Relaxed structures: amorphous C65Si25N10 at 3.019 g/cm³

A learned potential made each cell by melting and quenching, and DFT then relaxed it at 0 K.

A cell of the glass, at a fixed density (65 C, 10 N and 25 Si atoms), relaxed in r2SCAN+rVV10:
100
Lattice="9.6285 0 0 0 9.6285 0 0 0 9.6285" pbc="T T T"
N 9.151 2.737 0.008
N 6.914 4.512 0.093
C 1.232 5.914 0.081
N 2.392 2.759 0.318
Si 8.593 4.407 0.351
Si 0.18 9.058 0.621
C 2.021 9.541 0.61
Si 5.583 5.391 0.749
C 8.063 0.391 0.905
Si 4.082 2.848 0.856
C 6.621 7.905 0.991
Si 8.321 6.924 1.192
C 3.847 6.961 1.199
Si 2.098 1.497 1.453
Si 8.783 1.912 1.627
C 1.515 6.113 1.562
C 5.542 7.018 1.615
Si 3.187 8.641 1.738
C 7.032 9.178 1.76
C 4.628 4.271 1.856
C 8.763 5.261 1.986
C 4.558 0.275 2.051
C 9.42 8.077 2.132
C 5.906 0.389 2.214
C 2.963 6.062 2.163
C 3.784 1.546 2.291
N 0.677 1.74 2.384
C 3.312 4.677 2.422
C 0.909 7.191 2.454
N 7.647 2.721 2.605
C 0.551 5.62 2.575
C 5.95 6.681 2.965
C 2.406 4.033 3.242
Si 7.64 4.34 3.19
C 2.038 7.863 3.22
Si 8.023 8.704 3.244
Si 6.625 1.582 3.445
C 1.088 4.616 3.502
Si 5.448 4.986 3.503
C 2.912 6.733 3.536
C 4.018 2.218 3.58
C 7.035 7.219 3.63
Si 1.337 1.755 3.964
C 2.805 2.836 4.076
C 5.148 2.253 4.353
C 0.191 4.132 4.427
C 7.839 0.538 4.489
C 8.515 4.684 4.738
C 3.41 6.48 4.812
Si 1.365 8.335 4.838
N 1.077 0.38 4.912
Si 8.001 6.471 4.946
C 4.627 5.695 5.077
C 0.445 2.89 5.163
N 5.17 9.133 5.217
Si 9.276 1.246 5.521
C 2.768 3.223 5.508
C 9.557 7.304 5.62
Si 6.575 0.154 5.798
C 5.08 2.625 5.772
C 2.797 7.495 5.838
C 1.548 3.35 6.081
C 5.408 5.608 6.231
Si 3.969 8.822 6.224
C 3.948 3.321 6.272
C 6.87 6.011 6.366
Si 8.084 4.492 6.522
C 0.664 6.284 6.483
C 6.123 1.928 6.63
C 1.793 7.115 6.903
C 7.291 8.551 7.077
Si 9.123 8.559 7.089
C 9.4 0.87 7.318
C 7.211 2.972 7.258
C 3.741 4.315 7.341
C 0.152 5.11 7.342
C 6.639 7.193 7.259
C 1.304 4.056 7.382
N 3.664 0.304 7.502
C 4.949 5.104 7.583
C 2.556 4.782 7.825
C 1.511 8.063 7.875
N 1.083 1.206 7.973
Si 5.002 1.261 8.032
Si 8.211 1.877 8.288
Si 6.074 3.808 8.393
C 5.803 7.202 8.352
C 7.08 9.094 8.422
Si 2.234 9.608 8.393
Si 1.2 2.743 8.738
C 4.924 6.09 8.732
C 0.208 7.993 8.661
C 9.592 5.372 8.847
C 2.497 5.788 8.945
C 5.906 0.141 9.054
N 4.962 2.655 9.052
C 7.333 0.64 9.249
C 6.212 8.292 9.255
C 3.642 6.38 9.421
C 9.549 6.731 9.352

A cell of the glass, at a fixed density (65 C, 10 N and 25 Si atoms), relaxed in r2SCAN+rVV10:
100
Lattice="9.6285 0 0 0 9.6285 0 0 0 9.6285" pbc="T T T"
Si 7.734 8.469 0.029
N 9.28 9.211 0.079
C 6.334 1.564 0.225
N 7.859 6.671 0.439
C 3.697 1.524 0.466
Si 6.79 5.12 0.65
Si 9.435 3.958 0.719
C 1.545 6.036 0.704
C 7.601 1.668 0.847
C 3.076 7.596 0.8
C 5.224 8.552 0.75
C 5.12 1.731 0.932
C 0.813 2.419 0.893
Si 2.601 3.033 0.889
C 5.002 4.814 1.01
C 1.667 7.462 0.978
C 6.459 8.816 1.339
C 0.593 5.405 1.55
C 4.031 8.322 1.545
N 7.988 4.392 1.682
Si 3.186 0.496 1.899
Si 8.577 6.335 2.078
C 7.63 1.91 2.204
C 5.216 1.988 2.299
C 4.409 4.726 2.258
N 1.571 0.183 2.386
Si 1.013 8.209 2.474
Si 0.858 1.765 2.649
C 3.089 3.961 2.582
N 8.995 7.948 2.723
C 6.541 8.93 2.726
C 6.445 2.251 2.851
C 4.151 8.156 2.979
C 4.034 1.675 3.133
C 8.775 2.053 3.116
Si 1.646 5.196 3.138
Si 8.192 4.065 3.446
N 7.339 5.865 3.461
C 5.38 8.673 3.569
Si 5.375 5.431 3.688
C 3.28 2.858 3.79
C 1.844 7.132 3.772
Si 8.067 9.035 3.751
C 3.186 7.822 4.014
C 6.661 2.957 4.122
C 1.89 2.353 4.241
C 0.185 4.814 4.329
Si 4.537 0.519 4.437
C 8.495 1.364 4.424
C 5.579 3.846 4.692
Si 3.457 6.088 4.836
C 4.139 3.407 4.937
C 0.895 7.281 4.899
C 7.297 1.958 5.01
C 1.428 1.126 5.064
Si 7.855 6.331 5.118
C 3.223 8.96 5.085
C 0.077 6.099 5.237
Si 5.737 7.676 5.204
Si 0.712 3.334 5.324
N 7.575 8.185 5.253
C 1.815 9.469 5.336
C 0.009 1.553 5.484
C 0.723 8.479 5.578
C 5.352 0.999 5.964
C 6.059 4.309 5.999
C 6.626 1.528 6.2
C 7.252 5.028 6.196
C 3.918 3.524 6.317
C 4.192 8.5 6.251
C 2.919 6.404 6.55
Si 8.726 8.851 6.582
C 9.138 0.983 6.775
C 4.817 0.06 6.882
C 5.104 4.021 6.945
Si 1.228 5.872 6.9
C 1.017 3.99 7.032
C 3.711 7.425 7.13
C 7.135 1.53 7.541
Si 2.617 3.261 7.587
C 7.766 4.985 7.591
C 8.589 1.876 7.827
N 7.738 8.082 7.909
Si 9.088 3.699 7.994
N 0.46 6.921 8.075
C 5.297 0.044 8.184
C 5.425 4.307 8.306
Si 8.43 6.558 8.297
N 1.976 9.476 8.339
Si 3.067 1.048 8.394
C 4.172 7.474 8.447
C 6.261 1.067 8.522
C 6.745 4.606 8.594
Si 1.018 8.351 9.027
C 4.988 8.53 8.977
C 3.041 4.233 9.175
C 4.513 4.346 9.393
C 3.439 6.746 9.405
C 2.524 5.609 9.459
Si 9.177 1.299 9.576

A cell of the glass, at a fixed density (65 C, 10 N and 25 Si atoms), relaxed in r2SCAN+rVV10:
100
Lattice="9.6285 0 0 0 9.6285 0 0 0 9.6285" pbc="T T T"
Si 3.129 7.45 0.087
C 0.282 9.294 0.237
C 7.38 3.003 0.253
C 8.736 0.566 0.41
Si 4.198 4.237 0.426
C 3.684 1.353 0.471
C 4.41 6.039 0.478
C 2.376 0.775 0.693
C 8.423 5.64 0.68
N 8.875 6.911 0.961
N 6.086 0.94 1.156
C 8.367 3.29 1.227
Si 5.717 8.845 1.27
C 8.958 4.588 1.392
C 0.809 8.939 1.634
C 8.791 0.989 1.707
C 2.124 0.008 1.783
C 3.906 8.24 1.826
N 4.625 3.473 1.914
Si 4.794 1.765 1.956
Si 0.685 7.161 2.044
C 8.722 2.297 2.101
C 0.559 4.64 2.213
C 1.65 5.601 2.163
Si 4.287 6.511 2.258
C 9.526 0.092 2.532
C 2.898 5.475 2.747
C 3.167 9.201 2.764
C 0.764 3.579 3.05
Si 6.813 7.61 3.072
N 5.694 6.223 3.192
C 4.035 0.737 3.345
Si 3.645 3.876 3.274
C 9.292 2.662 3.392
C 2.025 3.002 3.416
N 6.372 2.085 3.63
C 0.11 0.227 3.861
C 0.619 7.346 3.904
C 1.794 1.816 4.013
Si 7.606 3.071 4.079
Si 8.591 6.491 4.249
C 2.481 9.02 4.217
C 0.295 1.639 4.307
Si 5.707 0.751 4.382
C 2.865 0.914 4.377
C 6.364 8.674 4.513
C 0.921 8.808 4.501
C 7.71 4.829 4.677
Si 5.93 5.433 4.699
C 4.713 4.036 4.956
Si 1.68 6.665 5.232
C 3.119 8.016 5.21
N 1.771 4.955 5.31
Si 4.911 8.046 5.511
C 9.623 2.179 5.729
Si 3.281 4.479 5.931
C 8.225 2.806 5.967
N 8.278 4.3 6.009
Si 7.237 7.85 6.029
Si 3.363 1.329 6.129
C 8.743 6.872 6.093
C 0.787 8.861 6.15
C 5.2 1.051 6.232
Si 0.936 3.687 6.192
C 5.758 6.588 6.152
C 5.329 3.545 6.34
N 2.646 2.932 6.569
C 0.468 7.413 6.554
C 7.361 2.054 6.786
Si 2.573 8.967 6.828
Si 0.082 0.787 6.929
C 5.885 2.232 6.92
C 5.52 9.366 6.965
C 7.057 9.198 7.22
C 7.901 0.839 7.406
C 3.764 5.371 7.386
Si 8.865 5.483 7.402
C 5.143 5.958 7.372
C 5.075 4.41 7.466
N 0.634 4.4 7.705
C 0.412 7.022 8.044
C 1.216 1.317 8.245
C 4.891 8.817 8.178
Si 2.578 2.485 8.31
C 3.574 8.485 8.302
C 5.502 2.224 8.537
Si 2.057 5.117 8.497
C 5.492 3.748 8.747
C 7.285 8.819 8.677
C 4.131 1.678 8.827
C 7.688 0.703 9.026
Si 5.832 6.458 9.041
C 1.58 6.725 8.98
Si 8.938 7.926 9.137
C 5.96 8.299 9.144
C 6.864 4.068 9.207
C 7.437 5.417 9.219
C 1.322 0.575 9.362
N 2.632 3.804 9.41
C 6.63 1.667 9.582

A cell of the glass, at a fixed density (65 C, 10 N and 25 Si atoms), relaxed in r2SCAN+rVV10:
100
Lattice="9.6285 0 0 0 9.6285 0 0 0 9.6285" pbc="T T T"
N 2.857 6.199 0.029
Si 3.674 3.173 0.165
C 5.282 1.075 0.291
C 3.795 1.345 0.337
C 6.154 4.491 0.347
C 7.533 4.201 0.514
C 5.759 5.769 0.694
C 8.702 2.079 0.825
C 9.434 7.833 0.875
C 1.471 0.252 1.102
C 7.061 8.924 1.173
C 8.453 8.908 1.228
C 7.885 3.089 1.345
C 1.134 8.458 1.344
Si 2.834 5.485 1.548
Si 0.754 4.505 1.576
C 6.581 6.386 1.63
N 3.554 3.906 1.656
Si 9.343 0.734 1.832
Si 3.162 0.626 1.918
Si 5.948 0.625 1.932
C 9.113 6.887 1.987
C 7.948 6.088 2.185
Si 6.053 7.914 2.409
C 4.527 9.04 2.432
N 1.121 3.129 2.51
C 1.617 7.823 2.454
C 7.146 2.992 2.604
N 3.902 6.341 2.565
C 0.607 6.871 2.854
Si 2.782 3.224 2.99
C 6.562 1.816 3.116
Si 3.371 7.848 3.149
C 8.058 5.162 3.234
N 3.116 1.564 3.416
C 6.974 4.166 3.354
N 9.095 1.127 3.466
C 0.738 5.905 3.829
Si 0.435 2.46 3.917
C 9.277 5.029 3.997
Si 4.529 5.574 3.984
C 5.814 4.253 4.151
C 3.015 4.569 4.261
Si 7.387 8.133 4.296
C 5.969 1.832 4.4
C 1.992 5.699 4.624
C 5.343 3.053 4.736
Si 9.145 0.015 4.788
Si 2.046 1.154 4.833
C 9.595 3.925 4.934
N 1.225 9.225 4.944
C 4.089 7.115 5.034
C 2.679 6.903 5.141
C 5.95 8.961 5.053
C 5.624 0.668 5.158
C 3.122 3.828 5.517
C 4.225 3.034 5.712
Si 7.854 6.347 5.704
C 8.502 3.579 5.79
C 4.935 8.136 5.828
Si 1.39 7.867 6.027
Si 1.487 4.438 6.054
C 4.646 0.792 6.21
C 7.554 4.577 6.162
C 9.459 7.016 6.317
C 8.212 2.349 6.36
C 8.964 1.061 6.469
C 4.145 9.181 6.508
C 1.885 1.64 6.613
C 4.202 2.028 6.739
C 6.575 3.938 6.943
Si 5.952 6.859 6.979
C 0.674 1.398 7.147
C 7.1 2.635 7.155
C 8.246 0.071 7.357
C 2.954 2.042 7.581
Si 4.78 4.132 7.551
N 4.694 5.855 7.623
N 2.053 7.818 7.664
Si 8.767 7.978 7.686
C 1.588 4.504 7.887
C 7.112 0.388 8.025
C 6.688 1.74 8.111
Si 3.35 8.866 8.05
C 2.867 3.568 8.175
C 7.21 7.185 8.308
Si 1.544 6.392 8.527
C 0.58 1.373 8.612
C 2.94 0.914 8.743
Si 0.13 3.971 8.898
C 8.133 6.322 8.916
N 4.601 8.178 9.028
C 5.928 2.13 9.16
C 9.281 2.252 9.22
C 8.257 4.917 9.198
Si 4.462 6.505 9.202
C 9.479 7.081 9.166
Si 6.089 9.034 9.215
C 1.578 0.78 9.326
C 5.411 3.49 9.317

A cell of the glass, at a fixed density (65 C, 10 N and 25 Si atoms), relaxed in r2SCAN+rVV10:
100
Lattice="9.6285 0 0 0 9.6285 0 0 0 9.6285" pbc="T T T"
N 1.069 2.118 0.015
C 9.304 1.97 0.07
N 1.354 5.038 0.135
C 7.464 3.486 0.288
C 5.798 7.761 0.418
Si 6.465 1.965 0.508
C 3.542 0.284 0.809
C 8.822 0.899 0.833
Si 7.259 6.629 0.834
C 7.375 0.45 0.936
N 8.86 7.186 0.951
Si 1.791 1.043 1.244
C 0.289 9.575 1.221
C 4.553 4.449 1.786
Si 1.351 5.343 1.839
Si 4.846 8.867 1.826
Si 8.075 3.939 2.117
C 5.832 2.229 2.201
N 0.157 4.219 2.264
C 5.531 5.449 2.294
C 6.98 5.497 2.253
Si 9.355 8.153 2.302
C 6.653 9.554 2.293
C 4.883 3.151 2.502
C 3.222 5.028 2.472
C 3.548 6.483 2.726
N 1.769 1.838 2.769
C 4.985 6.602 2.854
C 2.649 7.506 2.87
C 1.171 7.066 2.957
C 6.433 1.19 3.14
C 7.631 8.611 3.172
C 3.392 8.773 3.305
Si 0.64 3.019 3.401
Si 6.732 6.914 3.533
C 7.845 1.321 3.722
C 8.47 2.653 3.744
C 4.143 3.156 3.688
C 3.346 4.258 3.742
Si 2.698 0.831 3.858
C 8.247 0.036 4.073
C 0.841 6.78 4.478
C 4.063 2.004 4.621
C 7.934 3.725 4.62
C 8.369 5.054 4.732
Si 5.693 1.034 4.909
C 1.155 4.137 4.878
C 2.647 4.661 4.926
C 0.187 5.365 4.988
Si 3.956 8.178 5.011
C 7.139 5.891 5.086
C 9.072 9.221 5.224
C 1.622 0.965 5.343
C 6.662 3.609 5.283
C 9.607 7.797 5.301
C 6.116 4.861 5.385
Si 2.455 6.442 5.434
C 5.712 8.817 5.469
C 0.325 0.692 5.704
C 3.359 2.611 5.808
C 2.071 2.204 5.905
C 6.263 2.424 6.058
C 3.325 4.075 6.242
Si 6.616 7.316 6.232
C 1.172 3.319 6.254
C 9.268 7.126 6.407
Si 3.444 0.133 6.545
C 0.176 5.747 6.521
C 9.249 1.514 6.645
Si 4.943 5.034 6.741
C 5.187 9.49 6.758
C 9.59 2.805 6.902
Si 8.018 0.237 6.979
C 1.642 5.708 7.023
C 2.046 4.195 7.138
N 5.256 6.717 7.13
C 5.891 2.635 7.386
C 8.839 5.035 7.44
C 8.182 7.362 7.357
C 6.17 0.272 7.766
C 8.949 3.648 7.859
C 7.989 5.985 7.924
N 2.756 0.528 8.028
C 5.737 3.953 7.98
C 8.441 8.556 8.257
C 5.67 1.568 8.382
Si 2.078 6.16 8.73
Si 4.673 7.235 8.677
Si 3.884 1.454 9.012
Si 1.83 3.538 9.008
C 7.187 5.649 9
N 3.753 5.824 9.022
C 8.544 3.05 9.068
C 6.554 4.417 9.133
Si 3.009 8.776 9.053
N 1.649 7.747 9.152
Si 6.896 8.957 9.193
N 3.437 3.045 9.375
Si 4.528 4.37 9.516
Si 0.074 8.27 9.508

A cell of the glass, at a fixed density (65 C, 10 N and 25 Si atoms), relaxed in r2SCAN+rVV10:
100
Lattice="9.6285 0 0 0 9.6285 0 0 0 9.6285" pbc="T T T"
Si 0.964 0.822 0.119
N 7.67 3.661 0.132
N 6.853 0.795 0.246
C 2.119 5.243 0.236
Si 5.539 7.456 0.198
Si 6.577 2.47 0.38
C 0.549 8.653 0.54
Si 9.379 3.793 0.615
N 0.049 2.052 1.098
C 8.913 5.762 1.057
Si 4.088 9.251 1.12
Si 3.029 6.682 1.258
N 6.842 7.854 1.253
C 1.466 4.427 1.371
C 2.552 0.684 1.553
C 3.298 2.053 1.576
Si 5.443 4.862 1.668
Si 6.871 9.506 1.711
N 5.937 2.977 2.054
Si 7.766 6.672 2.076
Si 1.441 8.095 2.066
Si 0.669 5.821 2.238
N 5.298 0.145 2.306
Si 2.337 3.313 2.516
C 3.988 5.564 2.493
Si 4.734 1.714 2.636
Si 9.252 1.566 2.664
N 8.016 0.378 2.872
C 6.754 5.38 2.946
C 2.104 0.142 2.966
Si 7.094 3.612 3.325
N 8.678 3.021 3.412
C 3.33 4.565 3.434
C 4.226 6.64 3.434
N 8.582 7.457 3.415
C 1.051 0.982 3.793
C 3.242 0.021 3.955
N 0.488 5.278 3.955
C 3.06 7.178 4.01
C 1.686 2.413 4.088
C 6.398 6.143 4.19
C 5.369 7.044 4.159
Si 8.49 8.994 4.213
C 4.062 1.249 4.378
C 3.598 8.455 4.463
Si 0.168 3.605 4.626
Si 2.179 5.655 4.59
Si 4.309 3.86 4.849
Si 9.034 6.473 4.761
C 3.098 2.331 4.93
C 6.257 3.39 4.936
C 4.968 8.23 4.86
C 0.546 9.553 4.851
C 5.391 0.959 5.149
C 5.812 9.219 5.274
C 7.268 5.985 5.377
C 6.317 1.983 5.508
C 7.171 8.757 5.731
C 0.602 7.281 5.829
C 1.159 8.623 5.775
C 7.114 4.414 5.907
C 7.528 1.565 6.237
C 8.573 3.916 6.224
C 1.946 4.7 6.181
C 2.615 2.256 6.296
C 7.277 7.274 6.313
C 7.727 0.211 6.616
C 8.531 2.482 6.655
C 1.897 3.422 6.703
C 2.427 8.594 6.711
Si 4.553 4.709 6.921
Si 1.333 6.163 7.101
C 3.254 0.009 7.211
C 6.357 4.249 7.215
C 2.747 7.3 7.22
C 2.706 1.372 7.319
C 9.123 4.77 7.403
C 9.558 2.075 7.502
C 5.399 3.162 7.473
C 8.005 7.177 7.496
C 8.59 9.558 7.681
C 4.489 9.264 7.787
C 1.1 3.005 7.898
C 3.858 6.958 8.021
C 8.439 5.923 8.14
C 9.472 0.886 8.188
C 4.833 7.946 8.173
C 8.632 8.242 8.199
C 0.383 4.202 8.478
C 2.096 1.969 8.583
C 4.221 5.547 8.58
Si 7.027 4.907 8.749
C 5.186 2.533 8.786
C 1.053 5.59 8.854
Si 5.283 0.688 9.005
C 3.294 4.644 9.309
C 9.402 6.327 9.329
C 9.447 7.84 9.289
Si 3.489 2.839 9.495
C 5.522 5.621 9.543
